Relaxed structures from a DFT study of interstitial H at the I1 stacking fault on (0001) in AlN (P63mc)

They can include metastable forms and reference structures, such as a clean host or a free molecule. Learned potentials proposed many of the starting structures, and made any amorphous part.

A guest at one site (Al132HN132, charge +1), relaxed in r2SCAN:
265
Lattice="9.3213 -5.3817 0 0 10.7633 0 -1.5536 0.8969 27.4203" pbc="T T T"
N 4.661 -2.691 1.889
N 7.768 -2.691 1.89
N 0 0 1.889
N 3.107 -0.001 1.889
N 6.214 -0.001 1.889
N 1.553 2.69 1.89
N 4.661 2.69 1.889
N 7.768 2.69 1.889
N 0 5.381 1.89
N 3.107 5.381 1.89
N 6.214 5.381 1.889
N 1.554 8.072 1.889
Al 7.768 -4.485 2.482
Al 3.107 -1.794 2.481
Al 6.214 -1.794 2.482
Al 1.554 0.896 2.482
Al 4.661 0.897 2.481
Al 7.768 0.897 2.482
Al 0 3.587 2.482
Al 3.107 3.587 2.482
Al 6.214 3.587 2.481
Al 1.554 6.278 2.482
Al 4.661 6.278 2.482
Al 0 8.969 2.481
N 7.768 -4.484 4.379
N 3.107 -1.793 4.379
N 6.214 -1.793 4.379
N 1.553 0.898 4.379
N 4.661 0.898 4.379
N 7.768 0.898 4.379
N 0 3.589 4.38
N 3.107 3.589 4.379
N 6.214 3.589 4.379
N 1.553 6.28 4.379
N 4.661 6.28 4.379
N 0 8.971 4.379
Al 4.661 -2.69 4.967
Al 7.768 -2.69 4.967
Al 0 0.001 4.967
Al 3.107 0.001 4.967
Al 6.214 0.001 4.967
Al 1.554 2.692 4.967
Al 4.661 2.692 4.967
Al 7.768 2.692 4.966
Al 0 5.383 4.967
Al 3.107 5.383 4.967
Al 6.214 5.383 4.967
Al 1.554 8.074 4.967
N 4.661 -2.688 6.866
N 7.768 -2.688 6.868
N 0 0.003 6.868
N 3.107 0.003 6.867
N 6.214 0.003 6.866
N 1.554 2.693 6.868
N 4.661 2.693 6.866
N 7.768 2.694 6.866
N 0 5.385 6.867
N 3.107 5.384 6.866
N 6.214 5.384 6.867
N 1.554 8.076 6.866
Al 7.767 0.901 7.45
Al 1.554 6.282 7.45
Al 7.767 -4.482 7.451
Al 3.107 -1.791 7.451
Al 6.213 -1.791 7.45
Al 1.554 0.899 7.451
Al 4.661 0.9 7.45
Al 0 3.591 7.451
Al 3.108 3.591 7.45
Al 6.214 3.59 7.451
Al 4.66 6.282 7.45
Al 0 8.972 7.451
N 7.767 -4.481 9.355
N 3.107 -1.79 9.353
N 6.213 -1.789 9.353
N 1.554 0.901 9.355
N 4.661 0.901 9.353
N 7.767 0.903 9.352
N 0 3.594 9.355
N 3.108 3.592 9.353
N 6.214 3.591 9.353
N 1.555 6.284 9.352
N 4.66 6.283 9.353
N 0 8.973 9.354
Al 4.66 -2.687 9.934
Al 7.766 -2.686 9.93
Al 0 0.003 9.931
Al 3.11 0.003 9.932
Al 6.215 0.005 9.934
Al 1.555 2.696 9.93
Al 4.661 2.694 9.934
Al 7.767 2.696 9.935
Al 0 5.391 9.928
Al 3.107 5.386 9.934
Al 6.211 5.384 9.932
Al 1.554 8.078 9.935
N 4.661 -2.687 11.84
N 7.768 -2.684 11.837
N 0 0.006 11.839
N 3.112 0.003 11.837
N 6.216 0.005 11.84
N 1.553 2.697 11.837
N 4.66 2.695 11.84
N 7.767 2.699 11.841
N 0 5.396 11.833
N 3.105 5.387 11.84
N 6.21 5.384 11.837
N 1.554 8.08 11.841
Al 3.109 -1.79 12.42
Al 6.213 -1.788 12.418
Al 1.561 0.899 12.401
Al 4.663 0.901 12.42
Al 7.767 0.905 12.419
Al 0 3.607 12.392
Al 3.109 3.594 12.418
Al 6.212 3.592 12.42
Al 1.554 6.287 12.419
Al 4.658 6.283 12.42
Al 7.76 6.281 12.401
Al 0 8.975 12.421
N 7.767 -4.474 14.331
N 3.108 -1.788 14.342
N 6.213 -1.789 14.34
N 1.554 0.908 14.331
N 4.662 0.901 14.34
N 7.768 0.904 14.34
N 0 3.616 14.323
N 3.108 3.592 14.34
N 6.213 3.594 14.342
N 1.553 6.285 14.34
N 4.659 6.283 14.34
N 0 8.98 14.346
Al 0 1.834 14.797
Al 6.206 -3.58 14.932
Al 1.56 -0.894 14.928
Al 4.661 -0.891 14.938
Al 7.76 -0.886 14.928
Al 3.115 1.801 14.932
Al 6.216 1.798 14.936
Al 1.562 4.496 14.928
Al 4.66 4.491 14.938
Al 7.761 4.488 14.928
Al 0 7.182 14.938
Al 3.105 7.18 14.936
H 0 0.699 16.511
N 1.547 -0.874 16.844
N 4.656 -0.893 16.842
N 7.774 -0.923 16.835
N 0 1.692 16.802
N 3.135 1.803 16.84
N 6.229 1.791 16.838
N 1.547 4.458 16.835
N 4.665 4.488 16.842
N 7.774 4.508 16.844
N 0 7.175 16.841
N 3.092 7.173 16.838
N 6.186 7.185 16.84
Al 6.2 -1.789 17.441
Al 4.687 0.897 17.439
Al 7.775 0.89 17.435
Al 0 3.61 17.44
Al 3.121 3.592 17.441
Al 6.214 3.58 17.436
Al 1.547 6.272 17.435
Al 4.635 6.279 17.439
Al 0 8.961 17.449
Al 3.108 8.962 17.436
Al 1.69 0.875 17.512
Al 7.631 6.257 17.512
N 6.211 -1.799 19.334
N 4.663 0.894 19.334
N 7.771 0.884 19.329
N 0 3.557 19.31
N 3.11 3.582 19.334
N 6.218 3.583 19.331
N 1.55 6.265 19.329
N 4.658 6.276 19.334
N 0 8.966 19.339
N 3.103 8.965 19.331
N 1.564 0.895 19.36
N 7.757 6.277 19.36
Al 4.658 -0.9 19.938
Al 7.765 -0.907 19.935
Al 6.22 1.787 19.937
Al 1.556 4.474 19.935
Al 4.663 4.482 19.938
Al 0 7.166 19.937
Al 3.102 7.168 19.937
Al 0 1.782 19.957
Al 3.125 1.798 19.959
Al 7.766 4.469 19.953
Al 6.196 7.18 19.959
Al 1.555 9.851 19.953
N 4.66 -0.901 21.829
N 7.771 -0.906 21.824
N 0 1.787 21.836
N 3.11 1.79 21.84
N 6.216 1.788 21.827
N 1.55 4.476 21.824
N 4.661 4.48 21.829
N 7.768 4.479 21.836
N 0 7.17 21.827
N 3.105 7.17 21.827
N 6.211 7.172 21.84
N 1.554 9.861 21.836
Al 6.214 -1.796 22.436
Al 1.556 0.891 22.44
Al 4.665 0.891 22.437
Al 7.769 0.891 22.431
Al 0 3.583 22.439
Al 3.107 3.586 22.436
Al 6.213 3.581 22.436
Al 1.552 6.272 22.431
Al 4.657 6.273 22.437
Al 7.765 6.273 22.44
Al 0 8.962 22.438
Al 3.109 8.963 22.436
N 6.215 -1.796 24.325
N 1.554 0.893 24.328
N 4.662 0.893 24.326
N 7.768 0.892 24.322
N 0 3.584 24.326
N 3.106 3.585 24.325
N 6.214 3.583 24.326
N 1.553 6.274 24.322
N 4.66 6.275 24.326
N 7.768 6.275 24.328
N 0 8.965 24.327
N 3.108 8.965 24.326
Al 4.661 -0.9 24.927
Al 7.768 -0.9 24.927
Al 0 1.79 24.928
Al 3.108 1.791 24.926
Al 6.215 1.79 24.926
Al 1.553 4.482 24.927
Al 4.661 4.481 24.927
Al 7.767 4.48 24.927
Al 0 7.171 24.925
Al 3.106 7.171 24.926
Al 6.213 7.173 24.926
Al 1.554 9.862 24.927
N 4.661 -0.899 26.819
N 7.768 -0.899 26.819
N 0 1.792 26.819
N 3.107 1.792 26.818
N 6.215 1.791 26.818
N 1.553 4.483 26.819
N 4.661 4.482 26.819
N 7.768 4.482 26.819
N 0 7.173 26.818
N 3.106 7.173 26.818
N 6.214 7.174 26.818
N 1.554 9.864 26.819
Al 6.214 -1.796 27.415
Al 1.554 0.895 27.415
Al 4.661 0.895 27.415
Al 0 3.586 27.416
Al 3.107 3.586 27.415
Al 6.214 3.586 27.415
Al -1.553 6.277 27.415
Al 1.553 6.277 27.415
Al 4.66 6.277 27.415
Al 0 8.967 27.415
Al 3.107 8.967 27.415
Al -1.554 11.658 27.415

A guest at one site (Al132HN132, charge +1), relaxed in r2SCAN:
265
Lattice="9.3213 -5.3817 0 0 10.7633 0 -1.5536 0.8969 27.4203" pbc="T T T"
N 4.661 -2.692 1.889
N 7.767 -2.691 1.889
N 0 -0.001 1.889
N 3.107 -0.001 1.889
N 6.214 -0.001 1.889
N 1.553 2.691 1.889
N 4.661 2.69 1.889
N 7.767 2.69 1.889
N 0 5.381 1.889
N 3.107 5.381 1.889
N 6.214 5.381 1.889
N 1.553 8.072 1.889
Al 7.767 -4.485 2.482
Al 3.107 -1.795 2.482
Al 6.214 -1.794 2.483
Al 1.553 0.896 2.482
Al 4.661 0.896 2.482
Al 7.768 0.896 2.483
Al 0 3.587 2.482
Al 3.107 3.587 2.482
Al 6.214 3.587 2.483
Al 1.553 6.278 2.483
Al 4.66 6.278 2.483
Al 0 8.969 2.482
N 7.768 -4.485 4.38
N 3.107 -1.795 4.38
N 6.214 -1.794 4.38
N 1.553 0.896 4.38
N 4.66 0.896 4.38
N 7.768 0.896 4.38
N 0 3.587 4.38
N 3.107 3.587 4.38
N 6.214 3.587 4.38
N 1.553 6.278 4.38
N 4.66 6.278 4.38
N 0 8.969 4.38
Al 4.66 -2.691 4.969
Al 7.768 -2.691 4.969
Al 0 0 4.969
Al 3.107 0 4.969
Al 6.214 -0.001 4.969
Al 1.553 2.69 4.969
Al 4.66 2.69 4.969
Al 7.768 2.69 4.969
Al 0 5.381 4.969
Al 3.107 5.381 4.969
Al 6.214 5.381 4.969
Al 1.553 8.072 4.969
N 4.661 -2.691 6.87
N 7.768 -2.692 6.87
N 0 0 6.87
N 3.106 0 6.869
N 6.214 -0.001 6.87
N 1.553 2.69 6.87
N 4.66 2.69 6.869
N 7.768 2.69 6.87
N 0 5.38 6.869
N 3.107 5.381 6.87
N 6.215 5.381 6.869
N 1.553 8.072 6.869
Al 7.768 -4.485 7.455
Al 3.107 -1.794 7.454
Al 6.214 -1.795 7.454
Al 1.553 0.897 7.455
Al 4.66 0.896 7.454
Al 7.768 0.896 7.454
Al 0 3.587 7.455
Al 3.106 3.587 7.454
Al 6.214 3.587 7.454
Al 1.553 6.278 7.454
Al 4.661 6.278 7.454
Al 0 8.969 7.454
N 7.768 -4.485 9.359
N 3.107 -1.794 9.356
N 6.215 -1.795 9.357
N 1.553 0.897 9.359
N 4.66 0.896 9.356
N 7.768 0.896 9.356
N 0 3.587 9.359
N 3.106 3.586 9.357
N 6.214 3.588 9.356
N 1.553 6.278 9.356
N 4.661 6.277 9.356
N 0 8.97 9.357
Al 4.661 -2.692 9.936
Al 7.768 -2.692 9.94
Al 0 0 9.94
Al 3.107 0 9.938
Al 6.214 -0.001 9.936
Al 1.553 2.69 9.94
Al 4.66 2.69 9.936
Al 7.767 2.69 9.936
Al 0 5.381 9.938
Al 3.107 5.381 9.936
Al 6.214 5.381 9.938
Al 1.553 8.072 9.936
N 4.661 -2.692 11.84
N 7.769 -2.692 11.85
N 0 0.001 11.85
N 3.105 0 11.846
N 6.214 -0.001 11.84
N 1.552 2.69 11.85
N 4.66 2.69 11.84
N 7.768 2.691 11.84
N 0 5.379 11.846
N 3.107 5.381 11.84
N 6.216 5.382 11.846
N 1.553 8.072 11.84
Al 6.211 -1.793 12.42
Al 1.555 0.895 12.423
Al 4.662 0.896 12.419
Al 7.767 0.898 12.419
Al 0 3.589 12.423
Al 3.11 3.589 12.42
Al 6.213 3.586 12.419
Al 1.554 6.279 12.419
Al 4.659 6.278 12.419
Al 7.766 6.277 12.423
Al 0 8.966 12.42
Al 3.108 8.967 12.419
N 3.108 -1.795 14.337
N 6.212 -1.793 14.34
N 4.661 0.896 14.337
N 7.768 0.897 14.337
N 3.109 3.588 14.34
N 6.213 3.587 14.337
N 1.553 6.279 14.337
N 4.659 6.277 14.337
N 0 8.966 14.34
N 7.771 -4.483 14.365
N 1.549 0.899 14.365
N 0 3.583 14.365
Al 4.658 -0.896 14.936
Al 7.756 -0.889 14.931
Al 0 1.793 14.89
Al 3.12 1.799 14.931
Al 6.214 1.793 14.933
Al 1.565 4.493 14.931
Al 4.663 4.486 14.936
Al 7.766 4.47 14.931
Al 0 7.172 14.936
Al 3.107 7.175 14.933
Al 6.201 7.181 14.931
Al 1.555 9.851 14.931
N 4.659 -0.897 16.839
N 7.752 -0.882 16.833
N 3.128 1.798 16.833
N 6.214 1.793 16.834
N 1.568 4.5 16.833
N 4.662 4.485 16.839
N 7.761 4.463 16.833
N 0 7.173 16.839
N 3.107 7.175 16.834
N 6.193 7.18 16.833
N 1.56 9.845 16.833
N 0 1.793 16.889
Al 6.206 -1.79 17.438
Al 1.672 0.828 17.425
Al 4.68 0.893 17.435
Al 7.761 0.915 17.435
Al 3.115 3.592 17.438
Al 6.201 3.572 17.435
Al 0 3.724 17.425
Al 7.649 6.21 17.425
Al 1.56 6.296 17.435
Al 4.641 6.275 17.435
Al 0 8.96 17.438
Al 3.119 8.954 17.435
H 0 1.792 17.914
N 7.78 -4.478 19.312
N 3.105 -1.793 19.329
N 6.214 -1.794 19.33
N 1.54 0.904 19.312
N 4.658 0.897 19.329
N 7.768 0.894 19.33
N 0 3.572 19.312
N 3.107 3.587 19.33
N 6.216 3.589 19.329
N 1.553 6.276 19.33
N 4.662 6.279 19.329
N 0 8.969 19.33
Al 6.211 -3.584 19.935
Al 4.659 -0.897 19.934
Al 7.762 -0.897 19.935
Al 3.11 1.798 19.935
Al 6.214 1.793 19.935
Al 1.559 4.485 19.935
Al 4.662 4.485 19.934
Al 7.77 4.479 19.935
Al 0 7.174 19.934
Al 3.107 7.175 19.935
Al 1.551 9.861 19.935
Al 0 1.793 20.003
N 6.218 -3.59 21.824
N 1.553 -0.893 21.824
N 4.661 -0.898 21.825
N 7.771 -0.9 21.824
N 3.103 1.792 21.824
N 6.214 1.793 21.825
N 1.55 4.482 21.824
N 4.659 4.484 21.825
N 7.768 4.488 21.824
N 0 7.176 21.825
N 3.107 7.175 21.825
N 0 1.793 21.856
Al 3.108 -1.795 22.429
Al 6.214 -1.795 22.43
Al 1.561 0.892 22.445
Al 4.661 0.896 22.429
Al 7.768 0.897 22.429
Al 0 3.596 22.445
Al 3.107 3.587 22.43
Al 6.213 3.587 22.429
Al 1.553 6.279 22.429
Al 4.66 6.278 22.429
Al 7.76 6.274 22.445
Al 0 8.969 22.43
N 3.106 -1.794 24.32
N 6.214 -1.795 24.321
N 1.555 0.896 24.329
N 4.66 0.897 24.32
N 7.767 0.896 24.32
N 0 3.589 24.329
N 3.106 3.587 24.321
N 6.215 3.587 24.32
N 1.553 6.277 24.32
N 4.661 6.279 24.32
N 7.766 6.277 24.329
N 0 8.969 24.321
Al 6.212 -3.587 24.927
Al 4.66 -0.897 24.922
Al 7.766 -0.896 24.926
Al 0 1.793 24.929
Al 3.109 1.794 24.927
Al 6.214 1.793 24.922
Al 1.555 4.485 24.927
Al 4.661 4.484 24.922
Al 7.767 4.482 24.927
Al 0 7.175 24.922
Al 3.107 7.175 24.922
Al 1.554 9.864 24.927
N 6.213 -3.588 26.818
N 4.66 -0.897 26.815
N 7.767 -0.897 26.818
N 0 1.793 26.819
N 3.107 1.794 26.818
N 6.214 1.793 26.815
N 1.554 4.485 26.818
N 4.661 4.484 26.815
N 7.768 4.483 26.818
N 0 7.175 26.815
N 3.107 7.175 26.815
N 1.553 9.865 26.818
Al 3.107 -1.795 27.414
Al 6.213 -1.794 27.415
Al 1.554 0.896 27.415
Al 4.661 0.896 27.414
Al 0 3.588 27.415
Al 3.108 3.588 27.415
Al 6.214 3.587 27.414
Al -1.554 6.279 27.414
Al 1.553 6.279 27.414
Al 4.66 6.278 27.414
Al 7.767 6.278 27.415
Al 0 8.968 27.415
